Relaxed crystal structures

AgGaSi2As2P2 (C2), relaxed in r2SCAN:
{"group": "I2", "cell": {"a": 5.534, "b": 10.815, "c": 5.571, "beta": 90.41}, "sites": [["Ag", "2a", 0, 0, 0], ["Si", "2a", 0, 0.5116, 0], ["Si", "2b", 0.5, 0.2701, 0], ["Ga", "2b", 0.5, 0.7697, 0], ["As", "4c", 0.2665, 0.1407, 0.2506], ["P", "4c", 0.7426, 0.8894, 0.2771]]}

AgGaSi2As2P2 (P-4), relaxed in r2SCAN:
{"group": "P-4", "cell": {"a": 5.557, "c": 10.81}, "sites": [["Ag", "2g", 0, 0.5, 0.7296], ["Si", "2g", 0, 0.5, 0.2578], ["Si", "1a", 0, 0, 0], ["Si", "1d", 0.5, 0.5, 0.5], ["Ga", "1b", 0, 0, 0.5], ["Ga", "1c", 0.5, 0.5, 0], ["As", "4h", 0.25, 0.7656, 0.8702], ["P", "4h", 0.7579, 0.278, 0.381]]}

AgAlSi2AsP3 (P1), relaxed in r2SCAN:
{"group": "P1", "cell": {"a": 5.525, "b": 5.489, "c": 6.565, "alpha": 65.54, "beta": 65.57, "gamma": 90.13}, "sites": [["Ag", "1a", 0, 0, 0], ["Si", "1a", 0.5142, 0.5151, 0.0114], ["Si", "1a", 0.7504, 0.262, 0.519], ["Al", "1a", 0.2597, 0.7511, 0.5213], ["As", "1a", 0.1344, 0.1521, 0.2634], ["P", "1a", 0.6217, 0.6064, 0.2714], ["P", "1a", 0.4115, 0.8801, 0.7621], ["P", "1a", 0.8587, 0.3942, 0.7614]]}

AgAlSi2As2P2 (P-4), relaxed in r2SCAN:
{"group": "P-4", "cell": {"a": 5.561, "c": 10.78}, "sites": [["Ag", "2g", 0, 0.5, 0.73], ["Si", "2g", 0, 0.5, 0.2585], ["Si", "1a", 0, 0, 0], ["Si", "1d", 0.5, 0.5, 0.5], ["Al", "1b", 0, 0, 0.5], ["Al", "1c", 0.5, 0.5, 0], ["As", "4h", 0.2517, 0.7668, 0.8707], ["P", "4h", 0.7588, 0.2784, 0.3819]]}
